Relaxed structures: Fm-3m Co2MnSn(111) on Fm-3m Cu(111)

1 cell of Co2MnSn(111) on 3 of Cu(111), with [1-10] along [1-21]; the film is strained by +4.2% and +4.2% in the plane and −4.6% along its normal. The learned potential PET-MAD placed the film on the substrate, for up to three pairs of terminations. DFT then relaxed up to 6 Å on each side of the interface, with the rest of the substrate held and the rest of the film rigid, and the same atoms of each slab alone.

The interface (8 Co, 18 Cu, 4 Mn and 4 Sn atoms), relaxed in r2SCAN+rVV10:
34
Lattice="0 4.3716 0 -3.7859 -2.1858 0 0 0 38.4" pbc="T T F"
Cu -3.785 0.724 7.128
Cu -1.261 0.724 7.128
Cu -2.523 2.909 7.128
Cu -2.524 1.452 9.156
Cu 0 1.452 9.156
Cu -1.262 3.638 9.156
Cu -2.519 0.002 11.188
Cu -3.781 2.188 11.188
Cu -1.257 2.188 11.188
Cu -2.519 -1.451 13.244
Cu -3.78 0.739 13.242
Cu -1.254 0.738 13.229
Cu -3.776 -0.706 15.289
Cu -1.278 -0.698 15.284
Cu -2.514 1.455 15.287
Cu -3.747 2.17 17.283
Cu -1.268 2.25 17.285
Cu -2.551 -0.028 17.501
Co -0.998 0.926 19.16
Mn -0.008 3.139 19.683
Co -2.673 -1.207 20.279
Sn -1.459 0.986 21.539
Co -0.184 3.17 22.233
Mn -2.702 -1.202 23.092
Co -1.436 0.99 23.994
Sn -0.176 3.175 24.827
Co -2.7 -1.196 25.645
Mn -1.438 0.99 26.462
Co -0.176 3.175 27.28
Sn -2.7 -1.196 28.097
Co -1.438 0.99 28.915
Mn -0.176 3.175 29.732
Co -2.7 -1.196 30.549
Sn -1.438 0.99 31.367

The strained slab of Fm-3m Co2MnSn(111) alone (8 Co, 4 Mn and 4 Sn atoms), relaxed in r2SCAN+rVV10:
16
Lattice="0 4.3716 0 -3.7859 -2.1858 0 0 0 25.6" pbc="T T F"
Co -0.98 1.057 6.541
Mn -3.491 1.057 7.387
Co -2.215 -1.135 7.955
Sn -0.95 1.052 9.053
Co -3.478 1.059 9.84
Mn -2.216 -1.127 10.667
Co -0.954 1.056 11.547
Sn -3.477 1.057 12.391
Co -2.215 -1.129 13.209
Mn -0.953 1.057 14.026
Co -3.477 1.057 14.844
Sn -2.215 -1.129 15.661
Co -0.953 1.057 16.479
Mn -3.477 1.057 17.296
Co -2.215 -1.129 18.114
Sn -0.953 1.057 18.931

The interface (8 Co, 18 Cu, 4 Mn and 4 Sn atoms), relaxed in r2SCAN+rVV10:
34
Lattice="0 4.3716 0 -3.7859 -2.1858 0 0 0 38.4" pbc="T T F"
Cu -3.785 0.724 6.924
Cu -1.261 0.724 6.924
Cu -2.523 2.909 6.924
Cu -2.524 1.452 8.951
Cu 0 1.452 8.951
Cu -1.262 3.638 8.951
Cu -2.519 0.002 10.984
Cu -3.781 2.188 10.984
Cu -1.257 2.188 10.984
Cu -3.778 0.729 13.025
Cu -1.254 0.727 13.043
Cu -2.516 2.914 13.037
Cu -3.778 -0.721 15.087
Cu -2.527 1.452 15.086
Cu -1.257 3.632 15.087
Cu -0.043 -0.019 17.118
Cu -1.223 2.15 17.141
Cu -2.507 0.041 17.154
Sn -2.568 2.87 19.215
Co -1.303 0.689 19.742
Mn -0.039 2.868 20.787
Co -2.561 2.862 21.662
Sn -1.298 0.678 22.451
Co -0.036 2.863 23.266
Mn -2.558 2.865 24.16
Co -1.294 0.681 25.011
Sn -0.032 2.866 25.829
Co -2.556 2.866 26.646
Mn -1.294 0.681 27.464
Co -0.032 2.866 28.281
Sn -2.556 2.866 29.099
Co -1.294 0.681 29.916
Mn -0.032 2.866 30.734
Co -2.556 2.866 31.551

The strained slab of Fm-3m Co2MnSn(111) alone (8 Co, 4 Mn and 4 Sn atoms), relaxed in r2SCAN+rVV10:
16
Lattice="0 4.3716 0 -3.7859 -2.1858 0 0 0 25.6" pbc="T T F"
Sn -2.555 2.836 6.443
Co -1.29 0.655 7.243
Mn -0.026 2.844 8.182
Co -2.549 2.844 9.001
Sn -1.285 0.662 9.841
Co -0.024 2.847 10.655
Mn -2.547 2.848 11.538
Co -1.284 0.664 12.391
Sn -0.022 2.85 13.209
Co -2.546 2.85 14.026
Mn -1.284 0.664 14.844
Co -0.022 2.85 15.661
Sn -2.546 2.85 16.479
Co -1.284 0.664 17.296
Mn -0.022 2.85 18.114
Co -2.546 2.85 18.931
